Relaxed surfaces of MgHf3N4 (P63/mmc)

Miller indices refer to the conventional cell with roughly a = 3.2 Å, c = 21.0 Å. A slab's termination, or an adsorbate's site, needn't be the most stable one. Unless it was free, the lattice is the bulk crystal's, which may come from another functional.

A (10-10) slab (24 Hf, 8 Mg and 32 N atoms), relaxed in RPBE:
64
Lattice="3.2119 0 0 0 21.1377 0 0 0 30.7623" pbc="T T F"
Hf 0 5.284 7.811
N 1.606 3.855 8.484
N 1.606 6.714 8.484
Hf 0 2.679 9.536
Hf 0 7.89 9.536
N 1.606 1.401 10.364
Hf 1.606 5.284 10.419
N 1.606 9.168 10.364
Mg 0 0.019 11.299
N 0 3.866 11.306
N 0 6.703 11.306
Mg 0 10.55 11.299
N 1.606 11.905 12.115
N 1.606 19.802 12.115
Hf 1.606 2.569 12.254
Hf 1.606 8 12.254
Hf 0 13.018 13.026
Hf 0 18.689 13.026
N 0 1.369 13.158
Hf 0 5.284 13.192
N 0 9.199 13.158
N 1.606 14.403 13.855
N 1.606 17.304 13.855
Mg 1.606 0.026 14.02
Mg 1.606 10.543 14.02
N 1.606 3.89 14.105
N 1.606 6.679 14.105
Hf 0 15.853 14.691
N 0 11.926 14.842
N 0 19.781 14.842
Hf 0 2.648 15.007
Hf 0 7.92 15.007
Hf 1.606 13.217 15.755
Hf 1.606 18.489 15.755
N 1.606 1.357 15.92
N 1.606 9.212 15.92
Hf 1.606 5.284 16.071
Mg 0 10.595 16.743
N 0 14.459 16.658
N 0 17.248 16.658
Mg 0 21.111 16.743
N 0 3.834 16.908
N 0 6.735 16.908
N 1.606 11.938 17.604
Hf 1.606 15.853 17.571
N 1.606 19.768 17.604
Hf 1.606 2.449 17.736
Hf 1.606 8.12 17.736
Hf 0 13.138 18.508
Hf 0 18.569 18.508
N 0 1.336 18.647
N 0 9.233 18.647
Mg 1.606 10.588 19.463
N 1.606 14.435 19.456
N 1.606 17.272 19.456
Mg 1.606 21.118 19.463
Hf 0 15.853 20.344
N 0 11.97 20.398
N 0 19.737 20.398
Hf 1.606 13.248 21.226
Hf 1.606 18.458 21.226
N 0 14.424 22.279
N 0 17.282 22.279
Hf 1.606 15.853 22.951

A (10-10) slab with H added as an adsorbate (1 H, 48 Hf, 16 Mg and 64 N atoms), relaxed in RPBE with the first 64 atoms held:
129
Lattice="6.4238 0 0 0 21.1377 0 0 0 30.7623" pbc="T T F"
Hf 0 5.284 6.561
Hf 3.212 5.284 6.561
N 1.606 3.855 7.234
N 4.818 3.855 7.234
N 1.606 6.714 7.234
N 4.818 6.714 7.234
Hf 0 2.679 8.286
Hf 3.212 2.679 8.286
Hf 0 7.89 8.286
Hf 3.212 7.89 8.286
N 1.606 1.401 9.114
N 4.818 1.401 9.114
N 1.606 9.168 9.114
N 4.818 9.168 9.114
Hf 1.606 5.284 9.169
Hf 4.818 5.284 9.169
Mg 0 0.019 10.049
Mg 3.212 0.019 10.049
Mg 0 10.55 10.049
Mg 3.212 10.55 10.049
N 0 3.866 10.056
N 3.212 3.866 10.056
N 0 6.703 10.056
N 3.212 6.703 10.056
N 1.606 11.905 10.865
N 4.818 11.905 10.865
N 1.606 19.802 10.865
N 4.818 19.802 10.865
Hf 1.606 2.569 11.004
Hf 4.818 2.569 11.004
Hf 1.606 8 11.004
Hf 4.818 8 11.004
Hf 0 13.018 11.776
Hf 3.212 13.018 11.776
Hf 0 18.689 11.776
Hf 3.212 18.689 11.776
N 0 1.369 11.908
N 3.212 1.369 11.908
Hf 0 5.284 11.942
Hf 3.212 5.284 11.942
N 0 9.199 11.908
N 3.212 9.199 11.908
N 1.606 14.403 12.605
N 4.818 14.403 12.605
N 1.606 17.304 12.605
N 4.818 17.304 12.605
Mg 1.606 0.026 12.77
Mg 4.818 0.026 12.77
Mg 1.606 10.543 12.77
Mg 4.818 10.543 12.77
N 1.606 3.89 12.855
N 4.818 3.89 12.855
N 1.606 6.679 12.855
N 4.818 6.679 12.855
Hf 0 15.853 13.441
Hf 3.212 15.853 13.441
N 0 11.926 13.592
N 3.212 11.926 13.592
N 0 19.781 13.592
N 3.212 19.781 13.592
Hf 0 2.648 13.757
Hf 3.212 2.648 13.757
Hf 0 7.92 13.757
Hf 3.212 7.92 13.757
Hf 1.607 13.217 14.505
Hf 4.817 13.217 14.505
Hf 1.607 18.49 14.505
Hf 4.817 18.49 14.505
N 1.606 1.356 14.671
N 4.818 1.356 14.671
N 1.606 9.212 14.671
N 4.818 9.212 14.671
Hf 1.606 5.284 14.823
Hf 4.818 5.284 14.823
N 0 14.462 15.403
N 3.212 14.461 15.404
N 0 17.245 15.403
N 3.212 17.246 15.403
Mg 0 10.597 15.493
Mg 3.212 10.597 15.495
Mg 0 21.109 15.494
Mg 3.212 21.109 15.496
N 0 3.833 15.66
N 3.212 3.833 15.66
N 0 6.735 15.659
N 3.212 6.735 15.659
Hf 1.606 15.853 16.316
Hf 4.818 15.853 16.316
N 1.606 11.939 16.356
N 4.818 11.939 16.356
N 1.606 19.767 16.356
N 4.817 19.767 16.356
Hf 1.606 2.445 16.487
Hf 4.818 2.446 16.487
Hf 1.606 8.123 16.487
Hf 4.818 8.123 16.487
Hf 3.212 13.152 17.249
Hf 3.212 18.554 17.249
Hf 0 13.146 17.253
Hf 0 18.56 17.254
N 0 1.332 17.399
N 3.212 1.332 17.398
N 0 9.235 17.399
N 3.212 9.236 17.398
Mg 1.606 10.594 18.214
Mg 4.817 10.594 18.214
N 1.602 14.44 18.206
N 4.822 14.44 18.206
N 1.602 17.266 18.207
N 4.822 17.266 18.207
Mg 1.606 21.112 18.214
Mg 4.817 21.112 18.214
Hf 0 15.853 19.099
Hf 3.212 15.853 19.094
N 0 11.98 19.151
N 3.212 11.975 19.157
N 0 19.726 19.151
N 3.212 19.731 19.157
Hf 1.612 13.256 19.97
Hf 4.812 13.257 19.97
Hf 1.612 18.45 19.97
Hf 4.812 18.451 19.97
N 0 14.419 20.973
N 3.212 14.44 21.036
N 0 17.289 20.974
N 3.212 17.267 21.037
Hf 1.572 15.853 21.756
Hf 4.851 15.854 21.756
H 0 15.851 23.138

A (10-10) slab with H added as an adsorbate (1 H, 48 Hf, 16 Mg and 64 N atoms), relaxed in RPBE with the first 64 atoms held:
129
Lattice="6.4238 0 0 0 21.1377 0 0 0 30.7623" pbc="T T F"
Hf 0 5.284 6.561
Hf 3.212 5.284 6.561
N 1.606 3.855 7.234
N 4.818 3.855 7.234
N 1.606 6.714 7.234
N 4.818 6.714 7.234
Hf 0 2.679 8.286
Hf 3.212 2.679 8.286
Hf 0 7.89 8.286
Hf 3.212 7.89 8.286
N 1.606 1.401 9.114
N 4.818 1.401 9.114
N 1.606 9.168 9.114
N 4.818 9.168 9.114
Hf 1.606 5.284 9.169
Hf 4.818 5.284 9.169
Mg 0 0.019 10.049
Mg 3.212 0.019 10.049
Mg 0 10.55 10.049
Mg 3.212 10.55 10.049
N 0 3.866 10.056
N 3.212 3.866 10.056
N 0 6.703 10.056
N 3.212 6.703 10.056
N 1.606 11.905 10.865
N 4.818 11.905 10.865
N 1.606 19.802 10.865
N 4.818 19.802 10.865
Hf 1.606 2.569 11.004
Hf 4.818 2.569 11.004
Hf 1.606 8 11.004
Hf 4.818 8 11.004
Hf 0 13.018 11.776
Hf 3.212 13.018 11.776
Hf 0 18.689 11.776
Hf 3.212 18.689 11.776
N 0 1.369 11.908
N 3.212 1.369 11.908
Hf 0 5.284 11.942
Hf 3.212 5.284 11.942
N 0 9.199 11.908
N 3.212 9.199 11.908
N 1.606 14.403 12.605
N 4.818 14.403 12.605
N 1.606 17.304 12.605
N 4.818 17.304 12.605
Mg 1.606 0.026 12.77
Mg 4.818 0.026 12.77
Mg 1.606 10.543 12.77
Mg 4.818 10.543 12.77
N 1.606 3.89 12.855
N 4.818 3.89 12.855
N 1.606 6.679 12.855
N 4.818 6.679 12.855
Hf 0 15.853 13.441
Hf 3.212 15.853 13.441
N 0 11.926 13.592
N 3.212 11.926 13.592
N 0 19.781 13.592
N 3.212 19.781 13.592
Hf 0 2.648 13.757
Hf 3.212 2.648 13.757
Hf 0 7.92 13.757
Hf 3.212 7.92 13.757
Hf 1.606 13.217 14.505
Hf 4.818 13.215 14.507
Hf 1.606 18.489 14.505
Hf 4.818 18.491 14.507
N 1.606 1.357 14.671
N 4.818 1.357 14.671
N 1.606 9.212 14.671
N 4.818 9.211 14.671
Hf 1.606 5.285 14.822
Hf 4.818 5.284 14.822
N 0 14.459 15.406
N 3.212 14.459 15.406
N 0 17.248 15.406
N 3.212 17.248 15.406
Mg 0 10.596 15.493
Mg 3.212 10.596 15.493
Mg 0 21.11 15.494
Mg 3.212 21.11 15.494
N 0 3.834 15.659
N 3.212 3.834 15.659
N 0 6.735 15.659
N 3.212 6.735 15.659
Hf 1.606 15.853 16.326
Hf 4.818 15.853 16.318
N 1.606 11.937 16.355
N 4.818 11.937 16.354
N 1.606 19.768 16.355
N 4.818 19.769 16.354
Hf 1.606 2.448 16.487
Hf 4.818 2.448 16.487
Hf 1.606 8.121 16.487
Hf 4.818 8.12 16.487
Hf 0.001 13.141 17.256
Hf 3.211 13.141 17.256
Hf 0.001 18.564 17.256
Hf 3.211 18.564 17.256
N 0 1.335 17.398
N 3.212 1.335 17.398
N 0 9.233 17.398
N 3.212 9.233 17.398
Mg 1.606 10.591 18.216
Mg 4.818 10.587 18.214
N 1.606 14.435 18.21
N 4.818 14.437 18.199
N 1.606 17.271 18.21
N 4.818 17.268 18.199
Mg 1.606 21.115 18.216
Mg 4.818 21.119 18.213
Hf 3.222 15.853 19.084
Hf 6.414 15.853 19.084
N 0 11.97 19.154
N 3.212 11.97 19.154
N 0 19.736 19.154
N 3.212 19.736 19.154
Hf 4.818 13.244 19.967
Hf 1.606 13.254 19.977
Hf 1.606 18.451 19.977
Hf 4.818 18.462 19.967
N 3.214 14.435 21.016
N 6.421 14.435 21.016
N 3.215 17.271 21.016
N 6.421 17.271 21.016
Hf 4.818 15.853 21.656
Hf 1.606 15.853 21.758
H 1.606 15.852 23.685
